Relaxed structures: F-43m SiC(100) on Pm-3m Ca3BiN(100)

10 cells of SiC(100) on 4 of Ca3BiN(100), with [012] along [001]; the film is strained by +0.3% and +0.3% in the plane and −0.2% along its normal. The learned potential PET-MAD placed the film on the substrate, for up to three pairs of terminations. DFT then relaxed up to 6 Å on each side of the interface, with the rest of the substrate held and the rest of the film rigid, and the same atoms of each slab alone.

The interface (Bi20C90Ca60N20Si90), relaxed in r2SCAN+rVV10:
280
Lattice="0 9.7538 0 -9.7538 0 0 0 0 60.48" pbc="T T F"
Bi -0.25 4.872 7.848
Bi -0.25 9.749 7.848
Ca -2.229 2.439 7.88
Ca -2.229 7.316 7.88
Ca -7.418 0 9.979
Ca -9.584 2.435 10.019
Ca -7.418 4.877 9.979
Ca -9.584 7.312 10.019
N -2.609 2.434 10.153
N -2.609 7.311 10.153
Ca -2.311 4.875 10.313
Ca -2.311 9.752 10.313
N -7.249 2.434 10.352
N -7.249 7.311 10.352
Ca -4.941 2.437 10.497
Ca -4.941 7.313 10.497
Ca -7.392 2.436 12.675
Ca -2.379 2.436 12.68
Bi -4.867 4.875 12.687
Bi -0.002 4.875 12.72
Ca -7.392 7.313 12.675
Ca -2.379 7.313 12.68
Bi -4.867 9.752 12.687
Bi -0.002 9.752 12.72
Ca -7.315 0 15.116
Ca -2.438 0 15.116
N -7.315 2.438 15.116
Ca -4.877 2.438 15.116
N -2.438 2.438 15.116
Ca 0 2.438 15.116
Ca -7.315 4.877 15.116
Ca -2.438 4.877 15.116
N -7.315 7.315 15.116
Ca -4.877 7.315 15.116
N -2.438 7.315 15.116
Ca 0 7.315 15.116
Bi -4.877 0 17.555
Bi 0 0 17.555
Ca -7.315 2.438 17.555
Ca -2.438 2.438 17.555
Bi -4.877 4.877 17.555
Bi 0 4.877 17.555
Ca -7.315 7.315 17.555
Ca -2.438 7.315 17.555
Ca -7.315 0 19.993
Ca -2.438 0 19.993
N -7.315 2.438 19.993
Ca -4.877 2.438 19.993
N -2.438 2.438 19.993
Ca 0 2.438 19.993
Ca -7.315 4.877 19.993
Ca -2.438 4.877 19.993
N -7.315 7.315 19.993
Ca -4.877 7.315 19.993
N -2.438 7.315 19.993
Ca 0 7.315 19.993
Bi -4.877 0 22.432
Bi 0 0 22.432
Ca -7.315 2.438 22.432
Ca -2.438 2.438 22.432
Bi -4.877 4.877 22.432
Bi 0 4.877 22.432
Ca -7.315 7.315 22.432
Ca -2.438 7.315 22.432
Ca -7.315 0 24.87
Ca -2.438 0 24.87
N -7.315 2.438 24.87
Ca -4.877 2.438 24.87
N -2.438 2.438 24.87
Ca 0 2.438 24.87
Ca -7.315 4.877 24.87
Ca -2.438 4.877 24.87
N -7.315 7.315 24.87
Ca -4.877 7.315 24.87
N -2.438 7.315 24.87
Ca 0 7.315 24.87
Bi -4.851 0.033 27.247
Ca -7.227 2.484 27.219
Bi -9.716 9.698 27.215
Ca -2.527 2.614 27.275
Bi -9.715 4.913 27.259
Bi -4.942 4.867 27.314
Ca -7.304 7.252 27.379
Ca -2.45 7.094 27.475
Ca -0.039 2.422 29.148
Ca -7.194 9.692 29.455
Ca -2.38 9.699 29.513
N -7.453 2.335 29.625
N -2.333 2.321 29.628
Ca -4.775 2.446 29.65
N -2.604 7.452 29.711
Ca -7.448 4.941 29.77
N -7.106 7.305 29.833
Ca -4.697 6.961 30.378
Ca -0.934 6.784 30.897
Ca -2.084 3.506 31.562
Ca -7.928 2.234 31.852
Ca -7.748 7.85 31.953
Bi -5.455 4.099 32.327
Bi -3.587 0.018 32.384
C -9.018 4.252 32.919
C -7.083 0.277 33.014
C -0.525 7.951 33.035
C -4.894 6.176 33.086
C -2.695 1.972 33.218
Si -3.348 5.701 34.146
Si -1.98 8.488 34.094
Si -5.63 9.702 34.095
Si -4.066 2.68 34.201
Si -7.613 3.904 34.151
Si -0.525 4.746 34.171
Si -8.377 0.759 34.256
Si -1.206 1.666 34.259
Si -6.333 6.68 34.262
Si -9.081 7.568 34.363
C -4.869 1.313 35.228
C -7.786 2.315 35.243
C -2.81 7.157 35.219
C -1.803 0.215 35.315
C -0.919 3.246 35.3
C -3.807 4.211 35.267
C -6.821 5.182 35.296
C -5.777 8.171 35.266
C -9.706 6.125 35.36
C -8.701 9.073 35.418
Si -3.344 0.761 36.306
Si -6.295 1.825 36.334
Si -5.307 4.684 36.329
Si -4.296 7.661 36.303
Si -9.216 2.78 36.388
Si -2.372 3.718 36.377
Si -8.242 5.663 36.428
Si -1.408 6.649 36.395
Si -7.214 8.624 36.415
Si -0.41 9.542 36.455
C -2.869 2.238 37.434
C -4.804 6.174 37.406
C -3.831 9.09 37.445
C -6.748 0.351 37.464
C -9.683 1.297 37.48
C -5.79 3.251 37.457
C -8.716 4.209 37.502
C -1.895 5.182 37.473
C -7.726 7.143 37.481
C -0.916 8.089 37.51
Si -1.404 1.776 38.542
Si -4.325 2.745 38.532
Si -3.358 5.679 38.534
Si -6.257 6.65 38.536
Si -5.29 9.589 38.537
Si -8.218 0.808 38.55
Si -7.244 3.726 38.555
Si -0.43 4.704 38.558
Si -9.195 7.622 38.562
Si -2.379 8.603 38.552
C -1.884 0.313 39.637
C -4.81 1.289 39.637
C -7.736 2.264 39.637
C -0.908 3.239 39.637
C -3.835 4.215 39.637
C -6.761 5.19 39.637
C -9.687 6.166 39.637
C -2.859 7.141 39.637
C -5.785 8.116 39.637
C -8.712 9.092 39.637
Si -3.347 0.801 40.723
Si -6.273 1.776 40.723
Si -9.199 2.752 40.723
Si -2.372 3.727 40.723
Si -5.298 4.702 40.723
Si -8.224 5.678 40.723
Si -1.396 6.653 40.723
Si -4.322 7.629 40.723
Si -7.248 8.604 40.723
Si -0.421 9.579 40.723
C -6.761 0.313 41.809
C -9.687 1.289 41.809
C -2.859 2.264 41.809
C -5.785 3.239 41.809
C -8.712 4.215 41.809
C -1.884 5.19 41.809
C -4.81 6.166 41.809
C -7.736 7.141 41.809
C -0.908 8.116 41.809
C -3.835 9.092 41.809
Si -8.224 0.801 42.895
Si -1.396 1.776 42.895
Si -4.322 2.752 42.895
Si -7.248 3.727 42.895
Si -0.421 4.702 42.895
Si -3.347 5.678 42.895
Si -6.273 6.653 42.895
Si -9.199 7.629 42.895
Si -2.372 8.604 42.895
Si -5.298 9.579 42.895
C -1.884 0.313 43.98
C -4.81 1.289 43.98
C -7.736 2.264 43.98
C -0.908 3.239 43.98
C -3.835 4.215 43.98
C -6.761 5.19 43.98
C -9.687 6.166 43.98
C -2.859 7.141 43.98
C -5.785 8.116 43.98
C -8.712 9.092 43.98
Si -3.347 0.801 45.066
Si -6.273 1.776 45.066
Si -9.199 2.752 45.066
Si -2.372 3.727 45.066
Si -5.298 4.702 45.066
Si -8.224 5.678 45.066
Si -1.396 6.653 45.066
Si -4.322 7.629 45.066
Si -7.248 8.604 45.066
Si -0.421 9.579 45.066
C -6.761 0.313 46.152
C -9.687 1.289 46.152
C -2.859 2.264 46.152
C -5.785 3.239 46.152
C -8.712 4.215 46.152
C -1.884 5.19 46.152
C -4.81 6.166 46.152
C -7.736 7.141 46.152
C -0.908 8.116 46.152
C -3.835 9.092 46.152
Si -8.224 0.799 47.229
Si -1.396 1.777 47.229
Si -4.323 2.75 47.229
Si -7.248 3.728 47.229
Si -0.421 4.701 47.229
Si -3.346 5.678 47.229
Si -6.274 6.652 47.229
Si -9.199 7.629 47.229
Si -2.372 8.602 47.229
Si -5.297 9.58 47.229
C -1.883 0.312 48.316
C -4.81 1.288 48.323
C -7.735 2.263 48.316
C -0.908 3.239 48.323
C -3.833 4.214 48.316
C -6.761 5.189 48.323
C -9.686 6.165 48.316
C -2.859 7.14 48.323
C -5.784 8.116 48.316
C -8.711 9.091 48.323
Si -3.334 0.797 49.393
Si -6.283 1.78 49.396
Si -9.187 2.747 49.393
Si -2.382 3.731 49.396
Si -5.285 4.698 49.393
Si -8.234 5.681 49.396
Si -1.384 6.649 49.393
Si -4.332 7.632 49.396
Si -7.236 8.6 49.393
Si -0.431 9.583 49.396
C -6.759 0.311 50.491
C -9.683 1.292 50.492
C -2.857 2.262 50.491
C -5.782 3.243 50.492
C -8.71 4.213 50.491
C -1.88 5.193 50.492
C -4.808 6.163 50.491
C -7.732 7.144 50.492
C -0.907 8.114 50.491
C -3.831 9.095 50.492
Si -5.212 0.072 51.542
Si -8.307 0.542 51.532
Si -1.311 2.022 51.542
Si -4.405 2.492 51.532
Si -7.163 3.973 51.542
Si -0.504 4.443 51.532
Si -3.261 5.924 51.542
Si -6.356 6.394 51.532
Si -9.114 7.875 51.542
Si -2.454 8.345 51.532
C -4.84 1.298 52.692
C -0.939 3.249 52.692
C -6.791 5.2 52.692
C -2.89 7.151 52.692
C -8.742 9.101 52.692
